Relaxed point defects in SbNaLi2 (Fm-3m)

Each is one defect in a periodic cell, named by the atoms that it adds and removes. Nearby atoms may have rearranged, and its site needn't be the most stable one. Unless it was free, the lattice is the bulk crystal's, which may come from another functional.

One Sb vacancy (Li24Na12Sb11, charge +3), relaxed in r2SCAN:
47
Lattice="0 6.8088 -6.8088 0 -6.8088 -6.8088 -10.2132 0 -3.4044" pbc="T T T"
Sb -6.879 -0.002 -13.672
Na -3.451 0.015 -13.623
Li -8.51 -1.705 -11.92
Li -5.15 -1.646 -11.941
Li -8.491 1.701 -11.928
Li -5.156 1.663 -11.919
Li -1.898 -1.907 -11.707
Li -1.91 1.931 -11.701
Sb -3.41 -0.003 -10.265
Sb -6.855 -3.455 -10.215
Na -3.629 -3.398 -10.225
Na -6.893 -0.004 -10.22
Na -3.625 3.423 -10.201
Sb -6.852 3.458 -10.221
Na -0.004 -0.002 -10.078
Li -1.897 -4.882 -8.72
Li -1.875 4.901 -8.726
Li -5.102 -5.17 -8.524
Li -8.483 -1.705 -8.516
Li -5.11 -1.656 -8.51
Li -1.722 -1.707 -8.507
Li -8.498 1.707 -8.521
Li -5.11 1.659 -8.521
Li -1.737 1.706 -8.513
Li -5.116 5.171 -8.503
Li -8.344 -4.899 -8.301
Li -8.323 4.882 -8.309
Na -10.211 0.001 -6.946
Sb -3.367 -3.457 -6.808
Na -6.59 -3.418 -6.83
Na -0.002 -3.27 -6.806
Sb -6.81 0.004 -6.763
Na -3.334 0.007 -6.813
Sb -0.006 0.001 -6.813
Na 0 3.265 -6.816
Na -6.591 3.398 -6.808
Sb -3.363 3.455 -6.812
Li -8.308 -1.932 -5.328
Li -8.322 1.91 -5.323
Li -5.063 -1.66 -5.109
Li -1.728 -1.698 -5.102
Li -5.071 1.648 -5.088
Li -1.71 1.704 -5.109
Sb -0.006 -3.404 -3.409
Na -6.768 -0.012 -3.402
Sb -3.343 0.004 -3.355
Sb -0.007 3.405 -3.41

One Sb vacancy (Li24Na12Sb11, charge -1, atomic moments summing to 0.5 μB), relaxed in r2SCAN:
47
Lattice="0 6.8088 -6.8088 0 -6.8088 -6.8088 -10.2132 0 -3.4044" pbc="T T T"
Na -10.21 0.006 -13.688
Sb -6.811 0.009 -13.616
Na -3.455 0.004 -13.611
Li -1.749 -1.731 -12.009
Li -1.739 1.749 -11.959
Li -8.528 -1.701 -11.912
Li -5.09 -1.692 -11.9
Li -8.513 1.71 -11.928
Li -5.107 1.705 -11.894
Na -3.395 -3.401 -10.241
Sb -6.748 -3.345 -10.214
Na -6.814 -0.005 -10.214
Sb -3.374 0.018 -10.219
Sb -6.778 3.378 -10.216
Na -3.429 3.4 -10.206
Li -8.457 -5.056 -8.59
Li -8.464 5.082 -8.562
Li -5.088 -5.085 -8.527
Li -1.757 -5.08 -8.468
Li -8.52 -1.714 -8.509
Li -5.093 -1.685 -8.527
Li -1.688 -1.693 -8.529
Li -8.532 1.694 -8.497
Li -5.128 1.686 -8.503
Li -1.703 1.715 -8.519
Li -5.128 5.088 -8.502
Li -1.762 5.057 -8.438
Na -6.792 -3.399 -6.825
Sb -3.44 -3.376 -6.813
Na -0.007 -3.378 -6.816
Sb -6.846 -0.018 -6.807
Na -3.412 0.006 -6.82
Sb -0.006 0.001 -6.813
Sb -3.47 3.345 -6.814
Na -6.818 3.407 -6.79
Na 0 3.372 -6.807
Li -8.482 -1.751 -5.067
Li -5.113 -1.704 -5.135
Li -1.707 -1.707 -5.101
Li -5.129 1.695 -5.128
Li -1.692 1.7 -5.116
Li -8.466 1.736 -5.021
Sb -0.007 -3.404 -3.409
Na -6.758 -0.002 -3.416
Sb -3.408 -0.006 -3.414
Sb -0.006 3.405 -3.408
Na -0.006 -0.003 -3.336

One Sb vacancy (Li24Na12Sb11, charge -2, atomic moments summing to 0.3 μB), relaxed in r2SCAN:
47
Lattice="0 6.8088 -6.8088 0 -6.8088 -6.8088 -10.2132 0 -3.4044" pbc="T T T"
Na -10.21 0.005 -13.744
Sb -6.816 0.025 -13.613
Na -3.504 0.012 -13.625
Li -1.752 -1.706 -12.052
Li -1.756 1.749 -12.004
Li -8.557 -1.705 -11.899
Li -5.089 -1.713 -11.91
Li -8.535 1.709 -11.917
Li -5.104 1.734 -11.89
Na -3.354 -3.395 -10.241
Sb -6.743 -3.337 -10.222
Na -6.806 -0.006 -10.223
Sb -3.365 -0.002 -10.22
Na -10.208 3.389 -10.207
Sb -6.751 3.365 -10.211
Na -3.376 3.392 -10.198
Li -8.463 -5.074 -8.636
Li -8.446 5.078 -8.601
Li -5.093 -5.043 -8.531
Li -8.552 -1.711 -8.53
Li -5.101 -1.69 -8.515
Li -1.667 -1.683 -8.522
Li -8.553 1.683 -8.507
Li -5.12 1.691 -8.515
Li -1.668 1.712 -8.5
Li -5.125 5.046 -8.497
Li -1.773 -5.077 -8.428
Li -1.757 5.075 -8.391
Na -6.844 -3.391 -6.827
Sb -3.467 -3.363 -6.817
Na -0.013 -3.391 -6.82
Sb -6.854 0.003 -6.807
Na -3.413 0.01 -6.815
Sb -0.006 0.001 -6.814
Sb -3.476 3.338 -6.809
Na -6.863 3.398 -6.787
Li -5.114 -1.731 -5.138
Li -1.687 -1.706 -5.112
Li -5.128 1.714 -5.119
Li -1.664 1.704 -5.13
Li -8.463 -1.749 -5.023
Li -8.468 1.707 -4.977
Sb -0.007 -3.404 -3.409
Na -6.713 -0.007 -3.402
Sb -3.403 -0.024 -3.414
Sb -0.006 3.405 -3.409
Na -0.007 -0.008 -3.281

One interstitial Sb atom (Li24Na12Sb13, charge +1), loosely relaxed in r2SCAN:
49
Lattice="0 6.8088 -6.8088 0 -6.8088 -6.8088 -10.2132 0 -3.4044" pbc="T T T"
Sb -6.826 0.025 -13.683
Na -3.316 0.062 -13.618
Li -1.597 -1.757 -12.087
Li -5.11 -1.651 -11.978
Li -8.438 -1.643 -12.022
Li -8.461 1.709 -11.972
Li -5.138 1.637 -11.909
Li -2.162 1.968 -11.597
Sb -9.862 5.607 -10.74
Na -3.456 -3.286 -10.307
Na -10.13 -2.946 -10.301
Sb -6.737 -3.329 -10.223
Na -6.829 -0.01 -10.233
Sb -3.449 -0.017 -10.235
Na -0.012 0.039 -10.208
Sb -6.781 3.304 -10.214
Na -3.699 3.49 -10.119
Li -5.04 -5.148 -8.609
Li -1.793 -4.869 -8.58
Li -1.75 -1.651 -8.567
Li -1.816 1.679 -8.559
Li -1.918 4.84 -8.566
Li -8.3 -4.842 -8.461
Li -8.4 -1.678 -8.47
Li -5.105 -1.615 -8.541
Li -5.108 1.617 -8.486
Li -8.464 1.652 -8.457
Li -8.423 4.869 -8.439
Li -5.175 5.147 -8.42
Na -6.512 -3.496 -6.917
Sb -3.435 -3.303 -6.813
Na -10.202 -0.037 -6.816
Sb -6.764 0.021 -6.792
Na -3.386 0.013 -6.795
Sb -0.001 0.002 -6.81
Sb -3.477 3.328 -6.801
Na -0.102 2.933 -6.711
Na -6.755 3.288 -6.717
Sb -0.342 -5.631 -6.296
Li -8.043 -1.971 -5.442
Li -1.757 -1.705 -5.052
Li -5.076 -1.636 -5.12
Li -1.783 1.638 -4.997
Li -5.103 1.652 -5.046
Li -8.614 1.765 -4.943
Sb -0.004 -3.404 -3.408
Na -6.903 -0.061 -3.412
Sb -0.006 3.405 -3.408
Sb -3.392 -0.025 -3.341

One interstitial Sb atom (Li24Na12Sb13, charge +3), loosely relaxed in r2SCAN:
49
Lattice="0 6.8088 -6.8088 0 -6.8088 -6.8088 -10.2132 0 -3.4044" pbc="T T T"
Na -3.37 0.046 -13.651
Sb -6.76 0.168 -13.562
Li -8.559 1.789 -11.974
Li -4.901 1.8 -11.963
Li -1.733 -1.657 -11.916
Li -8.577 -1.645 -11.877
Li -1.727 1.839 -11.898
Li -4.983 -1.455 -11.765
Sb -6.696 3.481 -10.426
Na -3.512 -3.341 -10.291
Na -3.347 3.553 -10.253
Sb -6.816 -3.304 -10.19
Na -6.868 0.123 -10.194
Sb -3.387 0.102 -10.229
Na -0.123 0.195 -10.173
Li -1.937 -4.983 -8.569
Li -1.768 -1.686 -8.58
Li -5.129 -1.593 -8.572
Li -5.061 5.192 -8.561
Li -5.079 -4.997 -8.538
Li -8.526 -4.931 -8.499
Li -8.568 -1.706 -8.547
Li -4.963 1.783 -8.522
Li -1.788 1.8 -8.538
Sb -8.419 5.264 -8.535
Li -9.219 1.005 -8.35
Li -1.757 5.025 -8.42
Li -7.614 2.51 -8.137
Sb -0.112 -0.037 -6.984
Na -6.779 -3.287 -6.878
Na -3.384 0.007 -6.903
Sb -6.86 0.155 -6.899
Na -0.022 3.3 -6.857
Sb -0.013 -6.653 -6.813
Sb -3.394 -3.335 -6.83
Na -0.045 -3.349 -6.839
Sb -3.4 3.487 -6.794
Na -6.443 3.767 -6.355
Li -8.489 -1.618 -5.176
Li -5.058 -1.574 -5.183
Li -1.692 -1.637 -5.16
Li -5.03 1.722 -5.181
Li -1.808 1.681 -5.175
Li -8.447 1.8 -5.172
Na -6.699 0.257 -3.535
Sb -0.014 3.267 -3.466
Sb -0.012 -3.32 -3.383
Sb -3.43 0.073 -3.402
Na -0.274 -0.15 -3.108

One interstitial Sb atom (Li24Na12Sb13, charge -1), loosely relaxed in r2SCAN:
49
Lattice="0 6.8088 -6.8088 0 -6.8088 -6.8088 -10.2132 0 -3.4044" pbc="T T T"
Sb -6.703 0.009 -13.565
Na -3.184 -0.034 -13.627
Na -10.208 0.049 -13.33
Li -1.472 -1.565 -12.006
Li -8.392 1.746 -11.963
Li -8.43 -1.707 -11.918
Li -5.028 -1.687 -11.922
Li -5.062 1.567 -11.924
Li -2 1.961 -11.686
Na -3.35 -3.403 -10.233
Sb -6.704 -3.323 -10.195
Na -10.194 -3.12 -10.174
Na -6.789 -0.016 -10.206
Sb -3.418 -0.026 -10.202
Sb -6.79 3.364 -10.216
Na -3.736 3.39 -10.248
Sb -10.148 -5.858 -9.257
Li -2.101 4.838 -8.777
Li -1.835 1.749 -8.567
Li -8.747 5.219 -8.643
Li -5.025 -5.162 -8.546
Li -8.381 -1.752 -8.46
Li -5.073 -1.654 -8.542
Li -1.742 -1.714 -8.529
Li -8.473 1.716 -8.498
Li -5.141 1.655 -8.482
Li -5.189 5.161 -8.479
Li -1.469 -5.227 -8.392
Li -8.117 -4.837 -8.25
Sb -0.063 5.855 -7.775
Na -0.028 3.118 -6.855
Na -6.475 -3.394 -6.782
Sb -3.424 -3.365 -6.809
Sb -6.798 0.025 -6.821
Na -3.427 0.016 -6.817
Sb -0.003 -0.001 -6.813
Sb -3.511 3.325 -6.831
Na -6.863 3.402 -6.79
Li -8.212 -1.964 -5.341
Li -1.824 -1.745 -5.063
Li -5.154 -1.568 -5.101
Li -5.186 1.688 -5.102
Li -1.786 1.707 -5.107
Li -8.743 1.566 -5.022
Na -0.003 -0.048 -3.698
Sb -3.513 -0.008 -3.459
Sb -0.002 -3.406 -3.409
Na -7.03 0.037 -3.397
Sb -0.004 3.404 -3.409

One interstitial Sb atom (Li24Na12Sb13, charge +2, atomic moments summing to 0.4 μB), loosely relaxed in r2SCAN:
49
Lattice="0 6.8088 -6.8088 0 -6.8088 -6.8088 -10.2132 0 -3.4044" pbc="T T T"
Na -3.376 0.041 -13.671
Sb -6.721 0.242 -13.474
Li -8.594 1.826 -11.982
Li -4.879 1.825 -11.955
Li -8.556 -1.662 -11.886
Li -1.734 -1.642 -11.942
Li -1.726 1.823 -11.945
Li -4.989 -1.411 -11.759
Sb -6.698 3.464 -10.533
Na -3.493 -3.333 -10.278
Na -0.112 0.138 -10.253
Na -3.345 3.573 -10.268
Sb -6.833 -3.318 -10.162
Sb -3.363 0.109 -10.231
Na -6.888 0.152 -10.208
Na -10.159 3.449 -10.2
Li -8.586 -1.684 -8.551
Li -1.752 -1.681 -8.587
Li -5.133 -1.576 -8.575
Li -4.939 1.791 -8.571
Li -5.115 5.147 -8.552
Li -8.553 -4.978 -8.501
Li -5.088 -4.997 -8.55
Li -1.904 -5.003 -8.519
Li -1.731 1.817 -8.537
Li -1.746 5.041 -8.405
Li -9.219 1.073 -8.332
Li -7.525 2.523 -8.199
Sb -8.176 5.082 -8.24
Sb -0.096 -0.025 -6.979
Sb -0.077 -6.657 -6.868
Na -0.049 -3.382 -6.85
Na -6.795 -3.277 -6.9
Na -3.378 0.018 -6.917
Sb -6.862 0.18 -6.911
Sb -3.403 -3.292 -6.848
Sb -3.401 3.476 -6.804
Na -6.375 3.657 -6.276
Li -8.525 -1.606 -5.193
Li -5.079 -1.568 -5.201
Li -1.705 -1.638 -5.189
Li -1.813 1.706 -5.194
Li -8.531 1.781 -5.193
Li -5.027 1.656 -5.126
Na -6.836 0.182 -3.505
Sb -0.106 3.274 -3.46
Sb -0.032 -3.318 -3.411
Sb -3.46 0.07 -3.405
Na -0.32 -0.134 -3.134

Sb in place of one Na atom (Li24Na11Sb13, charge -2), loosely relaxed in r2SCAN:
48
Lattice="0 6.8088 -6.8088 0 -6.8088 -6.8088 -10.2132 0 -3.4044" pbc="T T T"
Na -3.72 0.24 -13.764
Sb -6.812 -0.073 -13.622
Li -5.971 2.469 -12.409
Li -1.766 1.4 -12.096
Li -8.559 1.659 -12.083
Li -4.94 -1.793 -11.942
Li -1.737 -1.776 -11.949
Li -8.46 -1.715 -11.918
Sb -6.702 -3.392 -10.478
Na -6.431 0.269 -10.456
Na -3.584 3.101 -10.42
Na -10.102 3.432 -10.39
Sb -10.147 6.731 -10.257
Na -0.108 -0.196 -10.175
Sb -10.155 -0.093 -10.173
Sb -0.537 2.888 -10.248
Na -3.482 -3.599 -10.051
Na -10.067 -3.434 -10.063
Sb -3.361 -0.161 -10.143
Sb -6.708 3.424 -9.95
Li -8.046 -1.439 -8.95
Li -1.55 -5.25 -8.565
Li -1.696 -1.863 -8.472
Li -5.209 -1.717 -8.458
Li -8.452 1.676 -8.468
Li -4.953 4.978 -8.474
Li -1.811 5.003 -8.545
Li -8.454 5.118 -8.506
Li -8.597 -5.189 -8.357
Li -4.929 1.749 -8.36
Li -1.775 1.501 -8.344
Li -6.033 -4.295 -8.031
Sb -3.46 -3.452 -6.835
Sb -8.183 -2.819 -6.807
Na -9.988 -0.361 -6.824
Sb -6.557 0.224 -6.776
Sb -10.176 3.341 -6.788
Na -6.76 3.43 -6.795
Sb -3.253 3.393 -6.76
Na -3.348 -0.149 -6.744
Li -5.18 -1.701 -5.151
Li -4.925 1.779 -5.219
Li -1.781 -1.875 -5.056
Li -8.425 1.666 -5.127
Li -1.557 1.643 -5.047
Li -8.047 -1.404 -4.69
Sb -3.278 -0.1 -3.444
Na -6.387 0.296 -3.157

Sb in place of one Na atom (Li24Na11Sb13, charge -4), loosely relaxed in r2SCAN:
48
Lattice="0 6.8088 -6.8088 0 -6.8088 -6.8088 -10.2132 0 -3.4044" pbc="T T T"
Sb -6.83 -0.311 -13.619
Na -10.158 0.084 -13.634
Na -3.458 0.082 -13.612
Li -8.254 1.888 -12.09
Li -5.345 1.9 -12.091
Li -8.532 -1.788 -11.975
Li -5.122 -1.785 -11.949
Li -1.714 -1.695 -11.922
Li -1.699 1.714 -11.921
Sb -6.844 -3.418 -10.492
Na -10.176 3.403 -10.296
Na -3.514 3.436 -10.327
Sb -10.191 0.032 -10.206
Na -6.811 0.002 -10.225
Sb -3.423 -0.032 -10.223
Sb -0.335 3.396 -10.167
Sb -10.193 6.775 -10.232
Na -10.098 -3.435 -10.102
Na -3.424 -3.397 -10.143
Sb -6.773 3.417 -9.939
Li -1.616 -5.096 -8.494
Li -1.594 -1.707 -8.503
Li -1.804 1.709 -8.52
Li -8.495 1.784 -8.483
Li -5.084 1.784 -8.46
Li -8.502 5.029 -8.482
Li -1.784 5.097 -8.53
Li -5.312 -4.887 -8.368
Li -5.354 -1.88 -8.353
Li -5.116 5.05 -8.439
Li -8.243 -4.944 -8.313
Li -8.262 -1.901 -8.339
Sb -3.058 -3.394 -6.856
Sb -6.798 -3.406 -6.818
Na -10.157 -0.083 -6.816
Na -3.458 -0.084 -6.793
Sb -6.788 0.311 -6.816
Na -6.809 3.404 -6.812
Sb -3.329 3.425 -6.766
Li -8.29 -1.929 -5.27
Li -5.365 -1.867 -5.312
Li -8.499 1.761 -5.185
Li -1.697 -1.713 -5.105
Li -1.682 1.696 -5.108
Li -5.114 1.78 -5.139
Sb -0.072 3.384 -3.454
Na -6.811 -0.005 -3.414
Sb -3.419 0.037 -3.388

Sb in place of one Na atom (Li24Na11Sb13, charge -1, atomic moments summing to 0.5 μB), loosely relaxed in r2SCAN:
48
Lattice="0 6.8088 -6.8088 0 -6.8088 -6.8088 -10.2132 0 -3.4044" pbc="T T T"
Sb -6.8 -0.107 -13.626
Na -3.618 0.113 -13.464
Li -6.016 2.54 -12.74
Li -1.702 1.513 -12.007
Li -8.528 1.789 -12.038
Li -5.038 -1.836 -11.88
Li -8.467 -1.719 -11.904
Li -1.699 -1.735 -11.903
Na -6.303 0.399 -10.584
Sb -6.728 -3.462 -10.381
Na -3.634 3.074 -10.423
Sb -10.201 -0.051 -10.152
Sb -10.169 6.746 -10.217
Na -3.335 -3.431 -10.121
Sb -3.336 -0.134 -10.1
Na -0.054 -0.111 -10.136
Sb -0.499 3.068 -10.092
Sb -6.777 3.42 -10.065
Na -10.045 -3.348 -9.929
Li -8.017 -1.175 -9.047
Li -1.606 -5.191 -8.478
Li -5.195 -4.986 -8.474
Li -8.469 1.708 -8.483
Li -5.007 5.044 -8.481
Li -8.496 5.086 -8.485
Li -1.852 5.091 -8.466
Li -8.416 -5.292 -8.447
Li -5.252 -1.842 -8.395
Li -1.636 -1.822 -8.415
Li -1.791 1.524 -8.309
Li -4.99 1.721 -8.349
Sb -8.112 -2.862 -7.186
Na -10.021 -0.303 -6.855
Sb -3.392 -3.457 -6.813
Sb -10.192 3.358 -6.773
Na -6.776 3.42 -6.802
Na -0.019 3.377 -6.813
Na -3.398 -0.145 -6.748
Sb -6.651 0.19 -6.727
Sb -3.319 3.415 -6.718
Li -5.185 -1.732 -5.147
Li -8.522 1.7 -5.103
Li -4.939 1.76 -5.125
Li -1.848 -1.806 -4.989
Li -1.625 1.625 -5.006
Li -8.238 -1.613 -4.826
Sb -3.395 -0.017 -3.361
Na -6.638 0.061 -3.348

Sb in place of one Na atom (Li24Na11Sb13, charge -3, atomic moments summing to 0.5 μB), loosely relaxed in r2SCAN:
48
Lattice="0 6.8088 -6.8088 0 -6.8088 -6.8088 -10.2132 0 -3.4044" pbc="T T T"
Sb -6.827 -0.352 -13.618
Na -10.209 0.035 -13.625
Na -3.41 0.022 -13.627
Li -5.268 1.82 -12.158
Li -8.339 1.826 -12.142
Li -8.537 -1.775 -11.932
Li -5.108 -1.78 -11.907
Li -1.715 -1.715 -11.915
Li -1.703 1.7 -11.925
Na -3.51 3.426 -10.352
Sb -6.835 -3.413 -10.309
Na -10.2 3.403 -10.329
Sb -10.183 0.031 -10.202
Na -6.811 0.005 -10.227
Sb -3.428 -0.033 -10.225
Sb -0.349 3.393 -10.175
Sb -10.188 6.773 -10.227
Na -10.102 -3.431 -10.079
Na -3.408 -3.402 -10.104
Sb -6.777 3.412 -10.127
Li -1.612 -5.087 -8.484
Li -1.592 -1.71 -8.489
Li -1.808 1.712 -8.532
Li -8.505 1.778 -8.522
Li -5.078 1.771 -8.5
Li -8.509 5.028 -8.519
Li -5.111 5.046 -8.484
Li -1.789 5.088 -8.539
Li -8.325 -5.021 -8.272
Li -5.235 -4.97 -8.327
Li -8.349 -1.81 -8.283
Li -5.264 -1.81 -8.305
Sb -6.802 -3.405 -6.833
Sb -3.049 -3.39 -6.847
Na -10.203 -0.02 -6.796
Na -3.406 -0.032 -6.797
Sb -6.786 0.352 -6.808
Na -6.809 3.404 -6.815
Sb -3.356 3.417 -6.765
Li -5.292 -1.802 -5.363
Li -8.365 -1.852 -5.313
Li -1.691 -1.7 -5.098
Li -1.679 1.716 -5.11
Li -8.502 1.766 -5.138
Li -5.104 1.783 -5.101
Na -6.811 -0.007 -3.417
Sb -3.424 0.038 -3.393
Sb -0.044 3.393 -3.447

Sb in place of one Li atom (Li23Na12Sb13, charge -2), loosely relaxed in r2SCAN:
48
Lattice="0 6.8088 -6.8088 0 -6.8088 -6.8088 -10.2132 0 -3.4044" pbc="T T T"
Sb -10.175 -3.344 -13.551
Sb -6.592 -0.059 -13.453
Na -3.204 0.044 -13.528
Na -10.144 0.163 -13.226
Li -5.195 1.88 -12.061
Li -4.918 -1.663 -11.885
Li -8.35 -1.648 -11.853
Li -1.332 -1.348 -11.915
Li -8.316 1.777 -11.772
Li -1.856 1.979 -11.66
Sb -6.605 -3.224 -10.261
Na -3.292 -3.298 -10.186
Na -6.541 0.034 -10.191
Na -3.623 3.42 -10.211
Na -10.142 -3.042 -10.091
Sb -3.314 0.035 -10.147
Sb -10.164 0.066 -10.136
Sb -6.748 3.419 -10.123
Sb -0.094 3.537 -10.087
Sb -9.869 -5.703 -9.088
Li -2.064 4.964 -8.657
Li -4.953 -5.052 -8.468
Li -1.687 -1.658 -8.476
Li -8.302 -1.572 -8.459
Li -8.412 1.753 -8.456
Li -1.805 1.811 -8.483
Li -8.621 5.304 -8.514
Li -5.071 1.726 -8.432
Li -5.124 5.169 -8.428
Li -1.387 -5.169 -8.251
Li -5.183 -1.8 -8.333
Na -7.665 -4.311 -7.717
Na -10.206 0.013 -7.008
Sb -3.359 -3.347 -6.769
Na -3.443 0.007 -6.784
Sb -6.759 0.101 -6.788
Na -0.021 3.232 -6.752
Sb -3.441 3.348 -6.778
Na -6.807 3.443 -6.733
Li -8.142 -1.984 -5.374
Li -5.231 -1.708 -5.177
Li -5.132 1.736 -5.066
Li -1.774 1.732 -5.056
Li -1.817 -1.682 -4.997
Li -8.646 1.645 -4.949
Sb -10.192 -0.85 -4.274
Sb -3.515 0.027 -3.433
Na -6.938 0.118 -3.294

Sb in place of one Li atom (Li23Na12Sb13, charge -4), relaxed in r2SCAN:
48
Lattice="0 6.8088 -6.8088 0 -6.8088 -6.8088 -10.2132 0 -3.4044" pbc="T T T"
Na -3.384 0.221 -13.604
Sb -6.426 -0.233 -13.368
Li -8.492 1.742 -12.714
Li -1.769 -1.784 -12.009
Li -8.377 -1.678 -11.915
Li -4.765 -1.687 -11.893
Li -5.123 1.642 -11.878
Li -1.098 1.698 -11.87
Sb -6.488 -3.092 -10.402
Na -3.395 3.256 -10.262
Na -10.148 3.375 -10.267
Sb -0.003 -3.42 -10.186
Sb -10.206 -0.031 -10.176
Na -6.915 0.032 -10.247
Sb -3.264 0.038 -10.154
Sb -6.778 3.417 -10.226
Na -3.444 -3.51 -10.072
Na -0.11 -0.157 -10.129
Sb -0.356 3.669 -9.985
Li -5.691 -5.209 -8.596
Sb -8.509 -5.112 -8.625
Li -5.054 -1.583 -8.605
Li -1.683 -5.206 -8.545
Li -8.542 -2.206 -8.485
Li -1.775 -1.66 -8.478
Li -8.52 1.703 -8.47
Li -5.106 1.676 -8.483
Li -1.658 1.74 -8.492
Li -2.038 5.069 -8.514
Li -8.463 5.639 -8.493
Li -5.059 5.096 -8.422
Sb -0.345 6.503 -7.059
Na -0.162 -3.257 -6.881
Sb -3.392 -3.351 -6.777
Na -6.586 -3.288 -6.824
Na -10.164 -0.039 -6.789
Sb -6.826 0.003 -6.804
Na -3.398 0.05 -6.772
Sb -3.414 3.256 -6.824
Na -6.808 3.441 -6.787
Li -8.648 -1.77 -5.167
Li -4.994 -1.698 -5.093
Li -1.689 1.697 -5.091
Li -5.144 1.797 -5.101
Li -1.78 -1.652 -4.976
Li -8.534 1.746 -4.634
Na -6.751 -0.158 -3.592
Sb -3.527 0.089 -3.426

Sb in place of one Li atom (Li23Na12Sb13, charge -1, atomic moments summing to 0.4 μB), loosely relaxed in r2SCAN:
48
Lattice="0 6.8088 -6.8088 0 -6.8088 -6.8088 -10.2132 0 -3.4044" pbc="T T T"
Sb -9.371 1.218 -15.416
Sb -10.203 -3.377 -13.586
Na -3.352 0.038 -13.597
Sb -6.595 -0.046 -13.507
Li -1.567 -1.581 -11.958
Li -8.331 -1.674 -11.864
Li -4.967 -1.663 -11.887
Li -8.481 1.691 -11.926
Li -5.118 1.735 -11.94
Li -1.731 1.804 -11.716
Na -3.362 -3.352 -10.278
Sb -6.621 -3.25 -10.261
Na -10.141 -3.252 -10.218
Na -6.693 0.036 -10.19
Sb -3.342 0.021 -10.165
Na -10.173 3.392 -10.242
Sb -6.801 3.426 -10.202
Na -3.55 3.419 -10.244
Sb -10.193 0.02 -10.149
Na -0.179 -0.204 -9.763
Li -1.693 -5.135 -8.572
Li -1.981 5.013 -8.606
Li -4.992 -5.078 -8.546
Li -5.089 -1.708 -8.474
Li -8.421 -1.633 -8.507
Li -8.471 1.744 -8.489
Li -5.09 1.725 -8.478
Li -1.742 1.816 -8.491
Li -5.127 5.133 -8.481
Li -1.808 -1.788 -8.405
Li -8.578 5.252 -8.43
Na -7.029 -3.696 -7.134
Na -10.208 -0.002 -6.929
Sb -3.371 -3.43 -6.779
Na -3.408 0.039 -6.792
Sb -6.776 0.058 -6.814
Na -6.775 3.431 -6.761
Sb -3.421 3.364 -6.818
Li -8.341 -1.753 -5.22
Li -5.215 -1.707 -5.176
Li -1.747 -1.695 -5.063
Li -5.128 1.729 -5.107
Li -1.705 1.729 -5.119
Li -8.567 1.655 -5.047
Sb -3.476 0.013 -3.46
Sb -0.055 -3.197 -3.253
Na -6.84 0.15 -3.291
Sb -0.132 -0.41 -0.575

Na in place of one Sb atom (Li24Na13Sb11, charge -2, atomic moments summing to 0.5 μB), relaxed in r2SCAN:
48
Lattice="0 6.8088 -6.8088 0 -6.8088 -6.8088 -10.2132 0 -3.4044" pbc="T T T"
Na -10.212 -0.003 -13.659
Sb -6.765 0.011 -13.567
Na -3.399 0.016 -13.624
Li -8.536 -1.727 -11.91
Li -5.081 -1.676 -11.903
Li -1.784 -1.748 -11.886
Li -8.517 1.722 -11.921
Li -5.079 1.679 -11.884
Li -1.778 1.757 -11.876
Sb -6.774 -3.365 -10.224
Na -3.455 -3.401 -10.22
Na -6.814 -0.003 -10.22
Sb -3.384 -0.01 -10.167
Sb -6.75 3.341 -10.214
Na -10.209 3.437 -10.2
Na -3.458 3.396 -10.202
Sb -0.011 3.398 -10.214
Li -1.81 -5.061 -8.551
Li -8.448 -5.058 -8.487
Li -5.109 -5.107 -8.524
Li -8.535 -1.73 -8.523
Li -5.129 -1.658 -8.516
Li -1.688 -1.71 -8.525
Li -5.101 1.642 -8.515
Li -8.541 1.695 -8.504
Li -1.696 1.715 -8.503
Li -8.417 5.045 -8.473
Li -1.78 5.047 -8.539
Li -5.122 5.092 -8.502
Sb -6.846 -0.004 -6.861
Na -0.021 -3.45 -6.821
Na -6.766 -3.401 -6.825
Sb -3.48 -3.356 -6.814
Na -3.414 -0.021 -6.814
Sb -0.01 -0.007 -6.811
Sb -3.455 3.349 -6.804
Na -6.768 3.38 -6.804
Na -0.002 6.8 -6.808
Li -8.452 -1.771 -5.151
Li -5.15 -1.693 -5.143
Li -1.714 -1.734 -5.105
Li -8.446 1.734 -5.139
Li -5.146 1.659 -5.126
Li -1.696 1.71 -5.118
Sb -3.466 -0.024 -3.458
Na -6.824 -0.032 -3.406
Na -0.012 -0.007 -3.365
Sb -0.01 3.396 -3.407

Na in place of one Sb atom (Li24Na13Sb11, charge -1, atomic moments summing to 0.3 μB), relaxed in r2SCAN:
48
Lattice="0 6.8088 -6.8088 0 -6.8088 -6.8088 -10.2132 0 -3.4044" pbc="T T T"
Sb -6.78 -0.003 -13.595
Na -3.433 0.018 -13.619
Li -1.757 -1.76 -11.894
Li -8.511 -1.72 -11.925
Li -5.087 -1.679 -11.916
Li -8.492 1.716 -11.935
Li -5.101 1.686 -11.889
Li -1.74 1.757 -11.86
Sb -6.773 -3.368 -10.222
Na -3.462 -3.382 -10.228
Na -6.813 -0.001 -10.229
Sb -3.408 0.011 -10.188
Na -0.009 0.002 -10.198
Sb -6.792 3.375 -10.212
Na -3.464 3.4 -10.198
Sb -0.012 3.395 -10.216
Na -10.208 6.797 -10.214
Li -1.765 -5.067 -8.577
Li -1.751 5.052 -8.553
Li -8.48 -5.064 -8.472
Li -5.106 -5.107 -8.532
Li -8.499 -1.722 -8.509
Li -5.123 -1.674 -8.523
Li -1.707 -1.709 -8.531
Li -8.519 1.692 -8.498
Li -5.113 1.658 -8.507
Li -1.735 1.709 -8.515
Li -5.124 5.095 -8.495
Li -8.463 5.048 -8.443
Na -6.758 -3.405 -6.826
Sb -3.436 -3.392 -6.814
Na -0.005 -3.371 -6.81
Sb -6.823 -0.026 -6.837
Na -3.416 -0.025 -6.811
Sb -0.012 -0.006 -6.813
Na -6.761 3.374 -6.795
Sb -3.46 3.353 -6.806
Na -0.006 3.362 -6.811
Li -8.488 -1.775 -5.17
Li -5.129 -1.698 -5.134
Li -1.738 -1.727 -5.09
Li -8.474 1.746 -5.132
Li -5.138 1.662 -5.113
Li -1.728 1.701 -5.105
Na -6.785 -0.027 -3.41
Sb -3.448 -0.012 -3.43
Na -0.003 -0.021 -3.424
Sb -0.012 3.395 -3.405
